Relaxed surfaces of La4Ge2N (I4/mmm)

Miller indices refer to the conventional cell with roughly a = 4.9 Å, c = 16.2 Å. A slab's termination, or an adsorbate's site, needn't be the most stable one. Unless it was free, the lattice is the bulk crystal's, which may come from another functional.

A (001) slab (2 Ge, 4 La and 1 N atoms), relaxed in RPBE with the first 3 atoms held:
7
Lattice="4.9459 0 0 0 4.9459 0 0 0 21.2902" pbc="T T F"
N 0 0 10.645
La 2.473 0 10.645
La 0 2.473 10.645
La 0 0 8.045
Ge 2.473 2.473 8.398
Ge 2.473 2.473 12.892
La 0 0 13.245

A (001) slab with N added as an adsorbate (4 Ge, 8 La and 3 N atoms), relaxed in RPBE with the first 10 atoms held:
15
Lattice="4.9459 4.9459 0 -4.9459 4.9459 0 0 0 21.2902" pbc="T T F"
La 0 0 6.795
La 0 4.946 6.795
Ge -2.473 2.473 7.148
Ge 2.473 2.473 7.148
N 0 0 9.395
La 0 2.473 9.395
La -2.473 4.946 9.395
N 0 4.946 9.395
La 2.473 4.946 9.395
La 0 7.419 9.395
Ge -2.248 2.473 11.633
Ge 2.328 2.473 11.665
N -0.588 7.419 11.835
La -0.034 5.23 12.171
La -0.034 9.608 12.171

A (001) slab with N added as an adsorbate (4 Ge, 8 La and 3 N atoms), relaxed in RPBE with the first 10 atoms held:
15
Lattice="4.9459 4.9459 0 -4.9459 4.9459 0 0 0 21.2902" pbc="T T F"
La 0 0 6.795
La 0 4.946 6.795
Ge -2.473 2.473 7.148
Ge 2.473 2.473 7.148
N 0 0 9.395
La 0 2.473 9.395
La -2.473 4.946 9.395
N 0 4.946 9.395
La 2.473 4.946 9.395
La 0 7.419 9.395
Ge -2.378 2.473 11.643
Ge 2.378 2.473 11.643
N 0 7.419 11.826
La 0 5.198 12.187
La 0 9.64 12.187

A (001) slab (4 Ge, 8 La and 2 N atoms), relaxed in RPBE with the first 10 atoms held:
14
Lattice="4.9459 4.9459 0 -4.9459 4.9459 0 0 0 21.2902" pbc="T T F"
La 0 0 6.795
La 0 4.946 6.795
Ge -2.473 2.473 7.148
Ge 2.473 2.473 7.148
N 0 0 9.395
La 0 2.473 9.395
La -2.473 4.946 9.395
N 0 4.946 9.395
La 2.473 4.946 9.395
La 0 7.419 9.395
Ge -2.463 2.473 11.645
Ge -2.465 7.419 11.644
La -0.002 4.947 11.989
La 4.944 4.945 11.989

A (112) slab (12 Ge, 24 La and 6 N atoms), relaxed in RPBE with the first 16 atoms held:
42
Lattice="8.8844 0 0 0 13.9892 0 0 0 25.2848" pbc="T T F"
N 7.508 3.497 11.035
N 7.508 10.492 11.035
Ge 0.681 0 11.916
Ge 0.681 6.995 11.916
La 1.22 3.497 12.147
La 1.22 10.492 12.147
La 6.819 1.749 12.642
La 6.819 5.246 12.642
La 6.819 8.743 12.642
La 6.819 12.241 12.642
La 3.534 0 13.138
La 3.534 6.995 13.138
Ge 4.073 3.497 13.369
Ge 4.073 10.492 13.369
N 6.131 0 14.25
N 6.131 6.995 14.25
N 0.41 13.865 8.438
Ge 1.89 3.958 9.121
Ge 1.857 10.308 9.063
La 7.933 12.216 9.11
La 2.473 13.507 9.131
La 8.395 1.8 9.172
La 7.929 5.127 9.381
La 2.56 6.98 9.396
La 8.065 8.831 9.404
La 4.694 3.25 10.149
Ge 5.464 0.056 10.245
Ge 5.458 7.016 10.242
La 4.68 10.386 10.217
Ge 8.181 3.476 15.043
Ge 8.174 10.436 15.04
La 0.074 0.106 15.068
La 0.061 7.242 15.136
La 5.574 1.661 15.881
La 2.194 3.512 15.889
La 5.71 5.365 15.904
La 5.244 8.692 16.113
Ge 2.898 0.184 16.222
Ge 2.865 6.534 16.164
La 2.281 10.974 16.154
La 5.706 12.266 16.175
N 4.345 10.616 16.847

A (112) slab (12 Ge, 24 La and 6 N atoms), relaxed in RPBE with the first 27 atoms held:
42
Lattice="8.8844 0 0 0 13.9892 0 0 0 25.2848" pbc="T T F"
N 0.41 13.865 7.188
Ge 1.857 10.308 7.813
La 8.395 1.8 7.922
Ge 1.89 3.958 7.871
La 7.933 12.216 7.86
La 2.473 13.507 7.881
La 7.929 5.127 8.131
La 2.56 6.98 8.146
La 8.065 8.831 8.154
La 4.694 3.25 8.899
Ge 5.464 0.056 8.995
Ge 5.458 7.016 8.992
La 4.68 10.386 8.967
N 7.508 3.497 9.785
N 7.508 10.492 9.785
Ge 0.681 0 10.666
Ge 0.681 6.995 10.666
La 1.22 3.497 10.897
La 1.22 10.492 10.897
La 6.819 1.749 11.392
La 6.819 5.246 11.392
La 6.819 8.743 11.392
La 6.819 12.241 11.392
La 3.534 0 11.888
La 3.534 6.995 11.888
Ge 4.073 3.497 12.119
Ge 4.073 10.492 12.119
N 6.149 6.919 13.128
N 6.178 0.109 13.182
La 0.052 0.125 13.819
Ge 8.177 3.493 13.788
Ge 8.144 10.438 13.793
La 0.038 7.227 13.889
La 2.169 3.512 14.634
La 5.563 1.701 14.688
La 5.7 5.337 14.703
Ge 2.842 6.525 14.91
La 5.215 8.692 14.875
La 2.265 10.996 14.89
Ge 2.879 0.189 14.972
La 5.702 12.266 14.973
N 4.318 10.624 15.605

A (112) slab (12 Ge, 24 La and 6 N atoms), relaxed in RPBE with the first 27 atoms held:
42
Lattice="8.8844 0 0 0 13.9892 0 0 0 25.2848" pbc="T T F"
N 0.41 13.865 7.188
Ge 1.857 10.308 7.813
La 8.395 1.8 7.922
Ge 1.89 3.958 7.871
La 7.933 12.216 7.86
La 2.473 13.507 7.881
La 7.929 5.127 8.131
La 2.56 6.98 8.146
La 8.065 8.831 8.154
La 4.694 3.25 8.899
Ge 5.464 0.056 8.995
Ge 5.458 7.016 8.992
La 4.68 10.386 8.967
N 7.508 3.497 9.785
N 7.508 10.492 9.785
Ge 0.681 0 10.666
Ge 0.681 6.995 10.666
La 1.22 3.497 10.897
La 1.22 10.492 10.897
La 6.819 1.749 11.392
La 6.819 5.246 11.392
La 6.819 8.743 11.392
La 6.819 12.241 11.392
La 3.534 0 11.888
La 3.534 6.995 11.888
Ge 4.073 3.497 12.119
Ge 4.073 10.492 12.119
N 6.147 6.909 13.143
N 6.192 0.09 13.174
Ge 8.181 3.568 13.779
La 0.035 6.881 13.83
Ge 8.151 10.558 13.784
La 0.057 13.761 13.873
La 2.168 3.494 14.635
La 5.702 1.694 14.698
La 5.566 5.329 14.688
Ge 2.85 0.498 14.929
La 5.701 8.753 14.924
La 2.262 9.996 14.89
La 5.208 12.322 14.917
Ge 2.874 6.832 14.95
N 4.312 10.392 15.605
